Relaxed structures from a DFT study of these cases:
- solid Pd(C10H5F7NO)2 (C10H5F7NO has SMILES [O-]C(=Cc1ccccn1)C(F)(F)C(F)(F)C(F)(F)F); molecular crystal, 2 formula units per primitive cell
- gaseous Pd(C10H5F7NO)2 (C10H5F7NO has SMILES [O-]C(=Cc1ccccn1)C(F)(F)C(F)(F)C(F)(F)F); 2 formula units per primitive cell

They can include metastable forms, forms that only their symmetry keeps from distorting, and reference structures, such as a clean host or a free molecule. Many lattices were held, and may come from another functional.

The crystal (Pd(C10H5F7NO)2), relaxed in rev-vdW-DF2 with the lattice free:
{"group": "P2_1/c", "cell": {"a": 14.235, "b": 5.793, "c": 14.397, "beta": 115.71}, "sites": [["C", "4e", 0.0168, 0.1872, 0.3816], ["C", "4e", 0.1344, 0.2487, 0.9426], ["C", "4e", 0.2101, 0.1503, 0.4006], ["C", "4e", 0.3119, 0.6303, 0.7249], ["C", "4e", 0.325, 0.205, 0.4687], ["C", "4e", 0.3564, 0.7079, 0.3028], ["C", "4e", 0.367, 0.0731, 0.2301], ["C", "4e", 0.3852, 0.0417, 0.5372], ["C", "4e", 0.4653, 0.1003, 0.3101], ["C", "4e", 0.4906, 0.0725, 0.6137], ["F", "4e", 0.0009, 0.5387, 0.8928], ["F", "4e", 0.0186, 0.7348, 0.2197], ["F", "4e", 0.0396, 0.6868, 0.5807], ["F", "4e", 0.1424, 0.0138, 0.9457], ["F", "4e", 0.1654, 0.172, 0.5417], ["F", "4e", 0.1809, 0.2388, 0.303], ["F", "4e", 0.1936, 0.5842, 0.8913], ["H", "4e", 0.2346, 0.6619, 0.6629], ["H", "4e", 0.3146, 0.5518, 0.3049], ["H", "4e", 0.3338, 0.2073, 0.1716], ["H", "4e", 0.3494, 0.6243, 0.038], ["H", "4e", 0.4881, 0.7461, 0.6843], ["N", "4e", 0.4515, 0.7361, 0.3828], ["O", "4e", 0.3504, 0.0872, 0.9529], ["Pd", "2b", 0.5, 0, 0]]}

A free molecule (20 C, 14 F, 10 H, 2 N, 2 O and 1 Pd atoms), relaxed in rev-vdW-DF2:
49
pbc="F F F"
H 3.662 -1.189 -4.497
H -3.729 1.23 4.516
H 2.324 0.967 -4.391
H -2.166 -0.773 4.548
H 3.507 -2.763 -2.566
H -3.705 2.703 2.503
H 2.758 -3.354 -0.494
H -2.974 3.275 0.43
H 0.861 1.355 -2.429
H -0.664 -1.132 2.611
F 3.589 -5.017 3.767
F 4.324 -3.253 4.846
F 2.21 -3.821 4.994
F -3.723 4.816 -3.89
F -4.147 2.992 -5.032
F -2.115 3.819 -5.009
F 0.698 -3.489 2.731
F 2.197 -4.518 1.455
F -0.738 3.608 -2.647
F -2.435 4.467 -1.498
F 2.676 -1.604 3.431
F 4.133 -2.752 2.208
F -2.433 1.533 -3.502
F -4.099 2.488 -2.382
O 0.79 -1.314 1.264
O -0.727 1.42 -1.191
C 3.023 -0.96 -3.642
C -3.058 1.02 3.681
C 2.286 0.227 -3.591
C -2.198 -0.083 3.706
C 2.935 -1.835 -2.579
C -3.044 1.838 2.571
C 2.148 -2.464 -0.359
C -2.272 2.448 0.342
C 1.476 0.46 -2.494
C -1.36 -0.296 2.626
C 2.116 -1.548 -1.459
C -2.184 1.577 1.476
C 1.557 -2.283 0.86
C -1.603 2.314 -0.84
N 1.363 -0.402 -1.455
N -1.329 0.506 1.535
C 3.273 -3.763 4.159
C -3.223 3.617 -4.261
C 1.834 -3.296 1.973
C -1.902 3.293 -1.978
C 2.975 -2.843 2.935
C -2.91 2.722 -3.023
Pd 0.024 0.057 0.043

A free molecule (20 C, 14 F, 10 H, 2 N, 2 O and 1 Pd atoms), relaxed in rev-vdW-DF2:
49
pbc="F F F"
H 4.147 -1.654 -4.001
H -4.46 -0.033 4.007
H 1.698 -1.97 -4.582
H -2.285 -1.202 4.593
H 4.737 -1.105 -1.639
H -4.817 0.675 1.641
H 4.177 -0.675 0.551
H -4.142 0.862 -0.552
H 0.005 -1.617 -2.802
H -0.58 -1.489 2.813
F 0.634 0.898 4.097
F 1.705 2.809 3.958
F 1.081 1.777 2.127
F -0.376 2.032 -2.14
F -0.591 3.207 -3.978
F -0.275 1.039 -4.103
F 2.301 -1.377 3.834
F 4.27 -0.991 2.889
F -4.346 0.585 -2.888
F -2.647 -0.487 -3.827
F 3.754 1.588 2.551
F 3.423 0.901 4.636
F -2.879 2.037 -4.646
F -2.94 2.811 -2.566
O 1.028 -1.051 1.59
O -1.338 -0.624 -1.584
C 3.367 -1.537 -3.246
C -3.691 -0.209 3.252
C 2.019 -1.712 -3.574
C -2.494 -0.852 3.582
C 3.696 -1.225 -1.943
C -3.888 0.192 1.946
C 3.111 -0.83 0.397
C -3.202 0.336 -0.395
C 1.068 -1.53 -2.585
C -1.542 -1.029 2.594
C 2.696 -1.075 -0.953
C -2.901 -0.032 0.957
C 2.314 -0.867 1.505
C -2.472 0.009 -1.502
N 1.379 -1.197 -1.311
N -1.714 -0.615 1.317
C 1.55 1.592 3.382
C -0.881 2.02 -3.394
C 2.941 -0.626 2.877
C -2.974 0.45 -2.876
C 2.924 0.86 3.363
C -2.426 1.828 -3.373
Pd -0.166 -0.898 0.003
